Relaxed surfaces of DyCuIn (F-43m)

Miller indices refer to the conventional cell with roughly a = 6.5 Å. A slab's termination, or an adsorbate's site, needn't be the most stable one. Unless it was free, the lattice is the bulk crystal's, which may come from another functional.

A (111) slab (3 Cu, 3 Dy and 3 In atoms), relaxed in RPBE with the first 5 atoms held:
9
Lattice="4.677 0 0 -2.3385 4.0504 0 0 0 24.8868" pbc="T T F"
In 0 2.7 6.6
Cu 2.338 1.35 7.222
Dy 0 0 8.395
In 2.338 1.35 10.239
Cu 0 0 11.193
Dy 0 2.7 12.093
In 0 0 14.034
Cu 0 2.7 14.912
Dy 2.338 1.35 15.752

A (111) slab with Cl added as an adsorbate (1 Cl, 9 Cu, 9 Dy and 9 In atoms), relaxed in RPBE with the first 15 atoms held:
28
Lattice="0 8.1008 0 -7.0155 4.0504 0 0 0 24.8868" pbc="T T F"
In -4.677 2.7 6.6
In 0 2.7 6.6
In -2.338 6.751 6.6
Cu -2.338 1.35 7.222
Cu -4.677 5.401 7.222
Cu 0 5.401 7.222
Dy 0 0 8.395
Dy -2.338 4.05 8.395
Dy -4.677 8.101 8.395
In -2.338 1.35 10.239
In -4.677 5.401 10.239
In 0 5.401 10.239
Cu 0 0 11.193
Cu -2.338 4.05 11.193
Cu -4.677 8.101 11.193
Dy 0 2.7 12.026
Dy -4.677 2.7 12.101
Dy -2.339 6.751 12.101
In -2.389 4.079 14.054
In 0 8.043 14.052
In -4.627 8.13 14.054
Cu 0 2.701 14.687
Cu -4.677 2.7 14.968
Cu -2.339 6.75 14.968
Dy -2.24 1.406 15.808
Dy 0 5.289 15.806
Dy -4.775 5.456 15.808
Cl 0 2.693 17.424

A (111) slab with Cl added as an adsorbate (1 Cl, 9 Cu, 9 Dy and 9 In atoms), relaxed in RPBE with the first 15 atoms held:
28
Lattice="0 8.1008 0 -7.0155 4.0504 0 0 0 24.8868" pbc="T T F"
In -4.677 2.7 6.6
In 0 2.7 6.6
In -2.338 6.751 6.6
Cu -2.338 1.35 7.222
Cu -4.677 5.401 7.222
Cu 0 5.401 7.222
Dy 0 0 8.395
Dy -2.338 4.05 8.395
Dy -4.677 8.101 8.395
In -2.338 1.35 10.239
In -4.677 5.401 10.239
In 0 5.401 10.239
Cu 0 0 11.193
Cu -2.338 4.05 11.193
Cu -4.677 8.101 11.193
Dy -4.672 2.697 12.037
Dy -0.002 2.703 12.1
Dy -2.342 6.751 12.1
In -0.031 0.018 14.01
In -2.288 4.08 14.071
In -4.677 8.042 14.071
Cu -4.65 2.685 14.714
Cu -2.348 6.732 14.958
Cu -7.004 6.768 14.958
Dy -2.358 1.362 15.753
Dy -4.712 5.276 15.829
Dy -6.925 9.543 15.829
Cl -5.018 2.897 17.477

A (111) slab with Cl added as an adsorbate (1 Cl, 9 Cu, 9 Dy and 9 In atoms), relaxed in RPBE with the first 15 atoms held:
28
Lattice="0 8.1008 0 -7.0155 4.0504 0 0 0 24.8868" pbc="T T F"
In -4.677 2.7 6.6
In 0 2.7 6.6
In -2.338 6.751 6.6
Cu -2.338 1.35 7.222
Cu -4.677 5.401 7.222
Cu 0 5.401 7.222
Dy 0 0 8.395
Dy -2.338 4.05 8.395
Dy -4.677 8.101 8.395
In -2.338 1.35 10.239
In -4.677 5.401 10.239
In 0 5.401 10.239
Cu 0 0 11.193
Cu -2.338 4.05 11.193
Cu -4.677 8.101 11.193
Dy -4.665 2.693 12.09
Dy 0 2.714 12.09
Dy -2.35 6.744 12.09
In 0 0 13.855
In -2.338 4.05 14.187
In -4.677 8.101 14.187
Cu -4.535 2.619 14.904
Cu 0 2.864 14.904
Cu -2.48 6.669 14.904
Dy -2.083 1.203 15.848
Dy -4.933 5.253 15.848
Dy 0 5.696 15.848
Cl 0 0 17.613

A (111) slab with Cl added as an adsorbate (1 Cl, 9 Cu, 9 Dy and 9 In atoms), relaxed in RPBE with the first 15 atoms held:
28
Lattice="0 8.1008 0 -7.0155 4.0504 0 0 0 24.8868" pbc="T T F"
In -4.677 2.7 6.6
In 0 2.7 6.6
In -2.338 6.751 6.6
Cu -2.338 1.35 7.222
Cu -4.677 5.401 7.222
Cu 0 5.401 7.222
Dy 0 0 8.395
Dy -2.338 4.05 8.395
Dy -4.677 8.101 8.395
In -2.338 1.35 10.239
In -4.677 5.401 10.239
In 0 5.401 10.239
Cu 0 0 11.193
Cu -2.338 4.05 11.193
Cu -4.677 8.101 11.193
Dy -0.004 2.703 12.071
Dy -2.334 6.753 12.071
Dy -4.677 10.797 12.072
In -6.999 4.061 14.055
In -2.355 4.061 14.055
In -4.677 8.083 14.051
Cu -0.008 2.705 14.854
Cu -2.33 6.755 14.854
Cu -4.677 10.795 14.859
Dy -2.34 1.35 15.715
Dy -7.014 9.451 15.715
Dy -4.677 5.407 15.934
Cl -4.677 5.458 18.446

A (111) slab with OH added as an adsorbate (9 Cu, 9 Dy, 1 H, 9 In and 1 O atoms), relaxed in RPBE with the first 15 atoms held:
29
Lattice="0 8.1008 0 -7.0155 4.0504 0 0 0 24.8868" pbc="T T F"
In -4.677 2.7 6.6
In 0 2.7 6.6
In -2.338 6.751 6.6
Cu -2.338 1.35 7.222
Cu -4.677 5.401 7.222
Cu 0 5.401 7.222
Dy 0 0 8.395
Dy -2.338 4.05 8.395
Dy -4.677 8.101 8.395
In -2.338 1.35 10.239
In -4.677 5.401 10.239
In 0 5.401 10.239
Cu 0 0 11.193
Cu -2.338 4.05 11.193
Cu -4.677 8.101 11.193
Dy -7.001 6.742 11.997
Dy -2.343 6.765 12.113
Dy -4.691 10.798 12.113
In -2.309 4.034 13.894
In -4.585 8.129 14.157
In -6.994 12.057 14.157
Cu -6.826 6.641 14.708
Cu -2.266 6.838 14.993
Cu -4.716 10.695 14.993
Dy -4.533 5.317 15.699
Dy -2.145 1.708 15.979
Dy -0.214 5.054 15.979
O -1.174 3.378 17.307
H -0.758 3.138 18.155

A (111) slab with OH added as an adsorbate (9 Cu, 9 Dy, 1 H, 9 In and 1 O atoms), relaxed in RPBE with the first 15 atoms held:
29
Lattice="0 8.1008 0 -7.0155 4.0504 0 0 0 24.8868" pbc="T T F"
In -4.677 2.7 6.6
In 0 2.7 6.6
In -2.338 6.751 6.6
Cu -2.338 1.35 7.222
Cu -4.677 5.401 7.222
Cu 0 5.401 7.222
Dy 0 0 8.395
Dy -2.338 4.05 8.395
Dy -4.677 8.101 8.395
In -2.338 1.35 10.239
In -4.677 5.401 10.239
In 0 5.401 10.239
Cu 0 0 11.193
Cu -2.338 4.05 11.193
Cu -4.677 8.101 11.193
Dy -0.007 2.704 12.072
Dy -2.332 6.754 12.073
Dy -4.677 10.793 12.072
In -6.991 4.065 14.051
In -2.367 4.066 14.055
In -4.678 8.07 14.053
Cu -0.006 2.703 14.863
Cu -2.336 6.752 14.866
Cu -4.678 10.796 14.864
Dy -0.001 5.402 15.694
Dy -2.34 9.45 15.694
Dy -4.684 5.401 16.045
O -4.698 5.403 18.09
H -4.792 5.405 19.047

A (111) slab with OH added as an adsorbate (9 Cu, 9 Dy, 1 H, 9 In and 1 O atoms), relaxed in RPBE with the first 15 atoms held:
29
Lattice="0 8.1008 0 -7.0155 4.0504 0 0 0 24.8868" pbc="T T F"
In -4.677 2.7 6.6
In 0 2.7 6.6
In -2.338 6.751 6.6
Cu -2.338 1.35 7.222
Cu -4.677 5.401 7.222
Cu 0 5.401 7.222
Dy 0 0 8.395
Dy -2.338 4.05 8.395
Dy -4.677 8.101 8.395
In -2.338 1.35 10.239
In -4.677 5.401 10.239
In 0 5.401 10.239
Cu 0 0 11.193
Cu -2.338 4.05 11.193
Cu -4.677 8.101 11.193
Dy -4.644 2.681 12.112
Dy 0 2.738 12.112
Dy -2.371 6.732 12.112
In 0 0 13.797
In -2.338 4.05 14.219
In -4.677 8.101 14.219
Cu -4.453 2.571 14.977
Cu 0 2.958 14.977
Cu -2.562 6.622 14.977
Dy -1.922 1.109 15.939
Dy -5.094 5.16 15.939
Dy 0 5.882 15.939
O 0 0 17.141
H 0 0 18.118

A (111) slab (9 Cu, 9 Dy and 9 In atoms), relaxed in RPBE with the first 15 atoms held:
27
Lattice="0 8.1008 0 -7.0155 4.0504 0 0 0 24.8868" pbc="T T F"
In -4.677 2.7 6.6
In 0 2.7 6.6
In -2.338 6.751 6.6
Cu -2.338 1.35 7.222
Cu -4.677 5.401 7.222
Cu 0 5.401 7.222
Dy 0 0 8.395
Dy -2.338 4.05 8.395
Dy -4.677 8.101 8.395
In -2.338 1.35 10.239
In -4.677 5.401 10.239
In 0 5.401 10.239
Cu 0 0 11.193
Cu -2.338 4.05 11.193
Cu -4.677 8.101 11.193
Dy -4.676 2.7 12.095
Dy -7.014 6.75 12.095
Dy -2.338 6.749 12.095
In -2.336 4.049 14.035
In -4.671 8.099 14.041
In -7.011 12.146 14.041
Cu -7.009 6.747 14.913
Cu -2.333 6.749 14.916
Cu -4.672 10.797 14.916
Dy -2.33 1.351 15.757
Dy -4.671 5.397 15.755
Dy -7.012 9.443 15.757
